Relaxed structures from a DFT study of Pd on Au's site at the intrinsic stacking fault on (111) in Au (Fm-3m)

They can include metastable forms, forms that only their symmetry keeps from distorting, and reference structures, such as a clean host or a free molecule. Many lattices were held, and may come from another functional. Learned potentials proposed many of the starting structures, and made any amorphous part.

A periodic cell with the fault and a point defect at one site (131 Au and 1 Pd atoms), relaxed in r2SCAN:
132
Lattice="8.7537 -5.054 0 0 10.108 0 0 0 26.2549" pbc="T T T"
Au 5.836 -3.37 2.364
Au 1.459 -0.842 2.364
Au 4.377 -0.842 2.364
Au 7.295 -0.842 2.364
Au 0 1.685 2.364
Au 2.918 1.685 2.364
Au 5.836 1.684 2.364
Au 1.459 4.212 2.364
Au 4.377 4.212 2.364
Au 7.295 4.212 2.364
Au 0 6.739 2.364
Au 2.918 6.739 2.364
Au 7.295 -4.212 4.748
Au 2.918 -1.684 4.748
Au 5.837 -1.685 4.748
Au 1.459 0.842 4.75
Au 4.377 0.842 4.748
Au 7.295 0.842 4.749
Au 0 3.369 4.748
Au 2.918 3.369 4.748
Au 5.835 3.369 4.748
Au 1.459 5.897 4.748
Au 4.377 5.896 4.749
Au 0 8.424 4.748
Au 4.378 -2.527 7.132
Au 7.298 -2.529 7.135
Au 0.001 0 7.134
Au 2.917 0 7.134
Au 5.836 -0.001 7.132
Au 1.459 2.526 7.134
Au 4.373 2.525 7.135
Au 7.294 2.527 7.132
Au 0.001 5.055 7.132
Au 2.917 5.055 7.132
Au 5.836 5.053 7.132
Au 1.459 7.585 7.135
Au 5.839 -3.37 9.514
Au 1.459 -0.829 9.528
Au 4.377 -0.842 9.513
Au 7.297 -0.845 9.514
Au 0.011 1.678 9.528
Au 2.907 1.678 9.528
Au 5.833 1.684 9.514
Au 1.459 4.211 9.513
Au 4.374 4.209 9.514
Au 7.295 4.212 9.513
Au 0.001 6.742 9.514
Au 2.917 6.742 9.514
Au 7.317 -4.213 11.902
Au 2.908 -1.665 11.902
Au 5.836 -1.685 11.902
Pd 1.459 0.842 11.897
Au 4.355 0.841 11.902
Au 7.295 0.842 11.903
Au 0.012 3.351 11.902
Au 2.906 3.351 11.902
Au 5.835 3.369 11.902
Au 1.459 5.897 11.902
Au 4.377 5.896 11.903
Au 0.01 8.443 11.902
Au 5.84 -3.37 14.305
Au 1.459 -0.828 14.289
Au 4.378 -0.843 14.305
Au 7.297 -0.845 14.305
Au 0.013 1.677 14.289
Au 2.905 1.677 14.289
Au 5.832 1.684 14.305
Au 1.459 4.213 14.305
Au 4.374 4.209 14.305
Au 7.294 4.211 14.305
Au 0.001 6.742 14.305
Au 2.917 6.742 14.305
Au 7.296 -4.21 16.696
Au 2.916 -1.684 16.696
Au 5.835 -1.684 16.697
Au 1.459 0.842 16.694
Au 4.375 0.844 16.696
Au 7.295 0.842 16.697
Au -0.001 3.367 16.696
Au 2.918 3.367 16.696
Au 5.837 3.37 16.697
Au 1.459 5.895 16.697
Au 4.377 5.896 16.697
Au 0.002 8.424 16.696
Au 4.377 -2.527 19.081
Au 7.294 -2.527 19.081
Au 0 0 19.08
Au 2.918 0 19.08
Au 5.836 0 19.081
Au 1.459 2.527 19.08
Au 4.378 2.527 19.081
Au 7.295 2.527 19.081
Au 0 5.054 19.081
Au 2.918 5.054 19.081
Au 5.836 5.054 19.081
Au 1.459 7.58 19.081
Au 5.836 -3.37 21.465
Au 1.459 -0.842 21.464
Au 4.377 -0.842 21.465
Au 7.295 -0.842 21.465
Au 0 1.685 21.464
Au 2.918 1.685 21.464
Au 5.836 1.684 21.465
Au 1.459 4.211 21.465
Au 4.377 4.212 21.465
Au 7.295 4.212 21.465
Au 0 6.739 21.465
Au 2.918 6.739 21.465
Au 7.295 -4.211 23.85
Au 2.918 -1.685 23.85
Au 5.836 -1.685 23.849
Au 1.459 0.842 23.849
Au 4.377 0.843 23.85
Au 0 3.369 23.85
Au 2.918 3.369 23.85
Au 5.836 3.369 23.849
Au 1.459 5.896 23.849
Au 0 8.423 23.85
Au 7.295 0.842 23.85
Au 4.377 5.896 23.85
Au 4.377 -2.527 26.233
Au 7.295 -2.527 26.234
Au 0 0 26.234
Au 2.918 0 26.234
Au 5.836 0 26.233
Au 1.459 2.527 26.234
Au 4.377 2.527 26.234
Au 7.295 2.527 26.233
Au 0 5.054 26.233
Au 2.918 5.054 26.233
Au 5.836 5.054 26.233
Au 1.459 7.581 26.234

A periodic cell with the fault and a point defect at one site (131 Au and 1 Pd atoms), relaxed in r2SCAN:
132
Lattice="8.7537 -5.054 0 0 10.108 0 0 0 26.2549" pbc="T T T"
Au 5.836 -3.369 2.366
Au 1.459 -0.842 2.366
Au 4.377 -0.842 2.366
Au 7.296 -0.843 2.366
Au 0 1.684 2.366
Au 2.918 1.685 2.368
Au 5.836 1.684 2.366
Au 1.459 4.212 2.366
Au 4.376 4.212 2.366
Au 7.294 4.211 2.366
Au 0 6.739 2.366
Au 2.918 6.74 2.366
Au 5.837 -1.685 4.749
Au 7.295 0.841 4.749
Au 8.753 3.369 4.749
Au 1.46 5.897 4.749
Au 4.376 5.897 4.749
Au 7.294 5.895 4.749
Au 2.918 -1.681 4.753
Au 1.46 0.843 4.753
Au 4.376 0.843 4.753
Au 0.003 3.367 4.753
Au 2.918 3.369 4.753
Au 5.833 3.367 4.753
Au 4.376 -2.523 7.132
Au 7.298 -2.528 7.132
Au -0.001 0 7.131
Au 2.918 0.013 7.147
Au 5.836 0 7.131
Au 1.47 2.52 7.147
Au 4.366 2.52 7.147
Au 7.292 2.526 7.132
Au 0.003 5.052 7.132
Au 2.918 5.055 7.131
Au 5.833 5.052 7.132
Au 1.459 7.585 7.132
Au 5.836 -3.369 9.51
Au 1.47 -0.823 9.509
Au 4.366 -0.823 9.509
Au 7.295 -0.842 9.509
Au 0.022 1.685 9.509
Pd 2.918 1.685 9.504
Au 5.814 1.685 9.509
Au 1.47 4.193 9.509
Au 4.366 4.193 9.509
Au 7.295 4.212 9.509
Au 0 6.739 9.51
Au 2.918 6.739 9.509
Au 7.298 -4.21 11.897
Au 5.833 -1.682 11.897
Au 8.752 -1.684 11.898
Au 1.472 0.85 11.88
Au 4.364 0.85 11.88
Au 7.291 0.844 11.897
Au 2.918 3.354 11.88
Au 5.837 3.37 11.898
Au 1.46 5.892 11.897
Au 4.376 5.892 11.897
Au 0.003 8.426 11.897
Au 2.918 8.422 11.898
Au 5.836 -3.369 14.304
Au 1.458 -0.84 14.302
Au 4.377 -0.84 14.302
Au 7.296 -0.843 14.303
Au 0.002 1.683 14.302
Au 2.918 1.685 14.3
Au 5.834 1.683 14.302
Au 1.461 4.211 14.302
Au 4.375 4.211 14.302
Au 7.294 4.211 14.303
Au 0 6.739 14.304
Au 2.918 6.74 14.303
Au 7.295 -4.212 16.698
Au 2.918 -1.685 16.697
Au 5.836 -1.685 16.698
Au 1.459 0.843 16.697
Au 4.376 0.843 16.697
Au 7.295 0.842 16.698
Au 0 3.369 16.697
Au 2.918 3.369 16.697
Au 5.836 3.369 16.697
Au 1.459 5.896 16.698
Au 4.377 5.896 16.698
Au 0 8.423 16.698
Au 4.377 -2.527 19.082
Au 7.295 -2.527 19.082
Au 0 0 19.082
Au 2.918 0 19.082
Au 5.835 0 19.082
Au 1.459 2.527 19.082
Au 4.377 2.527 19.082
Au 7.295 2.527 19.082
Au 0 5.054 19.082
Au 2.918 5.054 19.082
Au 5.836 5.054 19.082
Au 1.459 7.581 19.082
Au 5.836 -3.369 21.467
Au 1.459 -0.842 21.467
Au 4.377 -0.842 21.467
Au 7.295 -0.842 21.466
Au 0 1.685 21.467
Au 2.918 1.685 21.467
Au 5.836 1.685 21.467
Au 1.459 4.211 21.467
Au 4.377 4.211 21.467
Au 7.295 4.212 21.466
Au 0 6.739 21.467
Au 2.918 6.739 21.466
Au 7.295 -4.212 23.851
Au 2.918 -1.685 23.851
Au 5.836 -1.684 23.851
Au 1.459 0.842 23.851
Au 4.377 0.842 23.851
Au 7.295 0.842 23.851
Au 0 3.369 23.851
Au 2.918 3.369 23.851
Au 5.836 3.369 23.851
Au 1.459 5.896 23.851
Au 4.377 5.896 23.851
Au 0 8.423 23.851
Au 4.377 -2.527 26.236
Au 7.295 -2.527 26.236
Au 0 0 26.236
Au 2.918 0 26.236
Au 5.836 0 26.236
Au 1.459 2.527 26.236
Au 4.377 2.527 26.236
Au 7.295 2.527 26.236
Au 0 5.054 26.236
Au 2.918 5.054 26.236
Au 5.836 5.054 26.236
Au 1.459 7.581 26.236

A periodic cell with the fault and a point defect at one site (131 Au and 1 Pd atoms), relaxed in r2SCAN:
132
Lattice="8.7537 -5.054 0 0 10.108 0 0 0 26.2549" pbc="T T T"
Au 5.839 -3.371 2.37
Au 1.458 -0.842 2.371
Au 4.377 -0.843 2.367
Au 7.295 -0.842 2.367
Au 0 1.684 2.371
Au 2.914 1.683 2.37
Au 5.835 1.685 2.367
Au 1.458 4.212 2.367
Au 4.377 4.211 2.367
Au 7.296 4.212 2.371
Au 0 6.743 2.37
Au 2.919 6.739 2.367
Au 2.918 -1.685 4.749
Au 5.839 -1.687 4.75
Au 4.374 0.841 4.75
Au 7.295 0.846 4.75
Au 0 3.37 4.749
Au 2.915 3.367 4.75
Au 5.835 3.369 4.749
Au 1.459 5.9 4.75
Au 4.38 5.895 4.75
Au 7.306 -4.218 4.766
Au 1.447 0.836 4.766
Au 0 8.437 4.766
Au 4.377 -2.527 7.127
Au 7.306 -2.546 7.127
Pd 0 0 7.126
Au 2.896 0 7.127
Au 5.836 0 7.127
Au 1.448 2.508 7.127
Au 4.377 2.527 7.127
Au 7.306 2.546 7.127
Au 0 5.054 7.127
Au 2.918 5.054 7.127
Au 5.858 5.054 7.127
Au 1.448 7.6 7.127
Au 5.835 -3.369 9.504
Au 1.447 -0.835 9.488
Au 4.374 -0.841 9.504
Au 7.295 -0.846 9.504
Au 0 1.671 9.488
Au 2.918 1.685 9.504
Au 5.839 1.687 9.504
Au 1.459 4.208 9.504
Au 4.38 4.213 9.504
Au 7.307 4.219 9.488
Au 0 6.738 9.504
Au 2.915 6.741 9.504
Au 7.295 -4.212 11.893
Au 2.915 -1.683 11.893
Au 5.835 -1.685 11.897
Au 1.459 0.842 11.893
Au 4.377 0.843 11.897
Au 7.295 0.842 11.897
Au 0 3.366 11.893
Au 2.919 3.369 11.897
Au 5.839 3.371 11.893
Au 1.458 5.896 11.897
Au 4.377 5.897 11.897
Au 0 8.424 11.893
Au 5.836 -3.369 14.305
Au 1.458 -0.842 14.303
Au 4.377 -0.843 14.304
Au 7.295 -0.842 14.304
Au 0 1.684 14.303
Au 2.918 1.685 14.305
Au 5.836 1.685 14.304
Au 1.459 4.212 14.304
Au 4.377 4.211 14.304
Au 7.295 4.212 14.303
Au 0 6.738 14.305
Au 2.918 6.739 14.304
Au 7.295 -4.212 16.699
Au 2.917 -1.684 16.699
Au 5.836 -1.684 16.699
Au 1.459 0.842 16.699
Au 4.377 0.842 16.699
Au 7.294 0.842 16.699
Au 0 3.369 16.699
Au 2.918 3.37 16.699
Au 5.836 3.37 16.699
Au 1.459 5.896 16.699
Au 4.377 5.896 16.699
Au 0 8.423 16.699
Au 4.377 -2.527 19.083
Au 7.295 -2.527 19.084
Au 0 0 19.084
Au 2.918 0 19.084
Au 5.836 0 19.084
Au 1.459 2.527 19.084
Au 4.377 2.527 19.083
Au 7.295 2.527 19.084
Au 0 5.054 19.083
Au 2.918 5.054 19.084
Au 5.836 5.054 19.084
Au 1.459 7.581 19.084
Au 5.836 -3.369 21.469
Au 1.459 -0.842 21.468
Au 4.377 -0.842 21.468
Au 7.295 -0.842 21.468
Au 0 1.685 21.468
Au 2.918 1.685 21.469
Au 5.836 1.685 21.468
Au 1.459 4.212 21.468
Au 4.377 4.212 21.468
Au 7.295 4.212 21.468
Au 0 6.739 21.469
Au 2.918 6.739 21.468
Au 7.295 -4.212 23.854
Au 2.918 -1.685 23.853
Au 5.836 -1.684 23.853
Au 1.459 0.842 23.854
Au 4.377 0.842 23.853
Au 7.294 0.843 23.853
Au 0 3.369 23.853
Au 2.918 3.37 23.853
Au 5.836 3.369 23.853
Au 1.459 5.897 23.853
Au 4.377 5.896 23.853
Au 0 8.424 23.854
Au 4.378 -2.528 26.238
Au 7.295 -2.527 26.239
Au 0 0 26.24
Au 2.918 0 26.239
Au 5.836 0 26.238
Au 1.459 2.527 26.239
Au 4.376 2.526 26.238
Au 7.295 2.527 26.239
Au 0 5.055 26.238
Au 2.918 5.054 26.238
Au 5.836 5.054 26.239
Au 1.459 7.581 26.239

A periodic cell with the fault and a point defect at one site (131 Au and 1 Pd atoms), relaxed in r2SCAN:
132
Lattice="8.7537 -5.054 0 0 10.108 0 0 0 26.2549" pbc="T T T"
Au 2.918 0.013 0
Au 1.471 2.52 0
Au 4.365 2.52 0
Au 5.836 -3.369 2.361
Au 1.47 -0.823 2.361
Au 4.366 -0.823 2.361
Au 7.295 -0.842 2.361
Au 0.022 1.685 2.361
Pd 2.918 1.685 2.361
Au 5.814 1.685 2.361
Au 1.47 4.193 2.361
Au 4.366 4.193 2.361
Au 7.295 4.212 2.361
Au 0 6.739 2.361
Au 2.918 6.739 2.361
Au 7.298 -4.21 4.738
Au 2.918 -1.685 4.739
Au 5.833 -1.682 4.738
Au 1.471 0.849 4.722
Au 4.365 0.849 4.722
Au 7.291 0.844 4.738
Au 0 3.37 4.739
Au 2.918 3.356 4.722
Au 5.836 3.37 4.739
Au 1.459 5.893 4.738
Au 4.376 5.893 4.738
Au 0.003 8.426 4.738
Au 4.376 -2.528 7.121
Au 7.295 -2.526 7.121
Au 0.003 0.002 7.117
Au 2.918 0.001 7.117
Au 5.832 0.002 7.117
Au 1.46 2.527 7.117
Au 4.376 2.527 7.117
Au 7.295 2.528 7.121
Au -0.001 5.054 7.121
Au 2.918 5.05 7.117
Au 5.837 5.054 7.121
Au 1.46 7.58 7.121
Au 5.836 -3.369 9.504
Au 1.459 -0.842 9.504
Au 4.377 -0.842 9.504
Au 7.294 -0.842 9.504
Au 0 1.685 9.504
Au 2.918 1.685 9.502
Au 5.836 1.685 9.504
Au 1.459 4.211 9.504
Au 4.377 4.211 9.504
Au 7.296 4.212 9.504
Au 0 6.739 9.504
Au 2.918 6.738 9.504
Au 7.295 -4.212 11.899
Au 2.918 -1.685 11.899
Au 5.836 -1.685 11.899
Au 1.459 0.843 11.899
Au 4.377 0.843 11.899
Au 7.295 0.842 11.899
Au 0 3.369 11.899
Au 2.918 3.369 11.899
Au 5.836 3.369 11.899
Au 1.459 5.897 11.899
Au 4.377 5.897 11.899
Au 0 8.423 11.899
Au 5.836 -3.369 14.309
Au 1.459 -0.842 14.308
Au 4.377 -0.842 14.308
Au 7.295 -0.842 14.308
Au 0 1.685 14.308
Au 2.918 1.685 14.309
Au 5.836 1.685 14.308
Au 1.459 4.211 14.308
Au 4.377 4.211 14.308
Au 7.295 4.212 14.308
Au 0 6.739 14.309
Au 2.918 6.738 14.308
Au 7.295 -4.212 16.703
Au 2.918 -1.685 16.703
Au 5.836 -1.684 16.703
Au 1.459 0.842 16.703
Au 4.377 0.842 16.703
Au 7.295 0.842 16.703
Au 0 3.369 16.703
Au 2.918 3.369 16.703
Au 5.836 3.369 16.703
Au 1.459 5.896 16.703
Au 4.377 5.896 16.703
Au 0 8.424 16.703
Au 4.377 -2.527 19.088
Au 7.295 -2.527 19.088
Au 0 0 19.088
Au 2.918 0 19.088
Au 5.836 0 19.088
Au 1.459 2.527 19.088
Au 4.377 2.527 19.088
Au 7.295 2.527 19.088
Au 0 5.054 19.088
Au 2.918 5.054 19.088
Au 5.836 5.054 19.088
Au 1.459 7.581 19.088
Au 5.836 -3.369 21.473
Au 1.459 -0.842 21.473
Au 4.377 -0.842 21.473
Au 7.296 -0.843 21.472
Au 0 1.684 21.473
Au 2.918 1.685 21.474
Au 5.836 1.684 21.473
Au 1.459 4.212 21.473
Au 4.376 4.212 21.473
Au 7.294 4.211 21.472
Au 0 6.739 21.473
Au 2.918 6.74 21.472
Au 2.918 -1.681 23.86
Au 5.837 -1.684 23.856
Au 1.46 0.843 23.86
Au 4.376 0.843 23.86
Au 7.295 0.841 23.856
Au 0.003 3.367 23.86
Au 2.918 3.368 23.86
Au 5.832 3.367 23.86
Au 8.753 3.369 23.856
Au 1.46 5.897 23.856
Au 4.376 5.897 23.856
Au 7.294 5.895 23.856
Au 4.376 -2.523 26.239
Au 7.298 -2.528 26.239
Au 0 0 26.238
Au 5.836 0 26.238
Au 7.291 2.526 26.239
Au 0.003 5.052 26.239
Au 2.918 5.054 26.238
Au 5.833 5.052 26.239
Au 1.459 7.585 26.239

A periodic cell with the fault and a point defect at one site (131 Au and 1 Pd atoms), relaxed in r2SCAN:
132
Lattice="8.7537 -5.054 0 0 10.108 0 0 0 26.2549" pbc="T T T"
Au 1.447 -0.836 2.339
Au 0 1.671 2.339
Au 7.306 4.218 2.339
Au 5.835 -3.369 2.356
Au 4.373 -0.841 2.355
Au 7.295 -0.846 2.355
Au 2.918 1.685 2.356
Au 5.839 1.687 2.355
Au 1.459 4.208 2.355
Au 4.38 4.213 2.355
Au 0 6.738 2.356
Au 2.915 6.741 2.355
Au 7.295 -4.212 4.734
Au 2.914 -1.683 4.735
Au 5.835 -1.685 4.738
Au 1.458 0.842 4.734
Au 4.377 0.843 4.738
Au 7.295 0.842 4.738
Au 0 3.365 4.735
Au 2.919 3.369 4.738
Au 5.839 3.371 4.735
Au 1.458 5.896 4.738
Au 4.377 5.897 4.738
Au 0 8.424 4.734
Au 4.376 -2.526 7.122
Au 7.295 -2.527 7.121
Au 0 0 7.12
Au 2.918 0 7.121
Au 5.836 0 7.121
Au 1.459 2.527 7.121
Au 4.378 2.528 7.122
Au 7.295 2.527 7.121
Au 0 5.053 7.122
Au 2.918 5.054 7.121
Au 5.836 5.054 7.121
Au 1.459 7.581 7.121
Au 5.836 -3.369 9.506
Au 1.459 -0.842 9.506
Au 4.377 -0.842 9.506
Au 7.294 -0.842 9.506
Au 0 1.684 9.506
Au 2.918 1.685 9.506
Au 5.836 1.684 9.506
Au 1.459 4.211 9.506
Au 4.377 4.212 9.506
Au 7.295 4.212 9.506
Au 0 6.739 9.506
Au 2.918 6.738 9.506
Au 7.295 -4.212 11.901
Au 2.918 -1.685 11.901
Au 5.836 -1.685 11.902
Au 1.459 0.842 11.901
Au 4.377 0.842 11.902
Au 7.295 0.843 11.902
Au 0 3.37 11.901
Au 2.918 3.369 11.902
Au 5.836 3.369 11.901
Au 1.459 5.897 11.902
Au 4.377 5.896 11.902
Au 0 8.423 11.901
Au 5.836 -3.369 14.311
Au 1.459 -0.842 14.31
Au 4.377 -0.842 14.31
Au 7.295 -0.843 14.31
Au 0 1.685 14.31
Au 2.918 1.685 14.311
Au 5.836 1.685 14.31
Au 1.459 4.211 14.31
Au 4.377 4.212 14.31
Au 7.295 4.212 14.31
Au 0 6.738 14.311
Au 2.918 6.739 14.31
Au 7.295 -4.212 16.706
Au 2.918 -1.685 16.706
Au 5.836 -1.684 16.705
Au 1.459 0.842 16.706
Au 4.377 0.842 16.705
Au 7.294 0.842 16.705
Au 0 3.369 16.706
Au 2.918 3.37 16.705
Au 5.836 3.369 16.706
Au 1.459 5.896 16.705
Au 4.377 5.896 16.705
Au 0 8.424 16.706
Au 4.378 -2.528 19.09
Au 7.295 -2.527 19.09
Au 0 0 19.092
Au 2.918 0 19.09
Au 5.836 0 19.09
Au 1.459 2.527 19.09
Au 4.376 2.526 19.09
Au 7.295 2.527 19.09
Au 0 5.055 19.09
Au 2.918 5.054 19.09
Au 5.836 5.054 19.09
Au 1.459 7.581 19.09
Au 5.839 -3.371 21.477
Au 1.458 -0.842 21.477
Au 4.377 -0.843 21.473
Au 7.295 -0.842 21.473
Au 0 1.684 21.477
Au 2.914 1.683 21.477
Au 5.835 1.685 21.473
Au 1.458 4.212 21.473
Au 4.377 4.211 21.473
Au 7.295 4.212 21.477
Au 0 6.743 21.477
Au 2.919 6.739 21.473
Au 7.306 -4.218 23.872
Au 2.918 -1.685 23.855
Au 5.839 -1.687 23.856
Au 1.447 0.836 23.872
Au 4.373 0.841 23.856
Au 7.295 0.846 23.856
Au 0 3.37 23.855
Au 2.915 3.367 23.856
Au 5.835 3.369 23.855
Au 1.459 5.9 23.856
Au 4.38 5.895 23.856
Au 0 8.437 23.872
Au 4.377 -2.527 26.233
Au 7.306 -2.546 26.233
Pd 0 0 26.233
Au 2.896 0 26.233
Au 5.836 0 26.233
Au 1.448 2.508 26.233
Au 4.377 2.527 26.233
Au 7.306 2.546 26.233
Au 0 5.054 26.233
Au 2.918 5.054 26.233
Au 5.858 5.054 26.233
Au 1.448 7.6 26.233
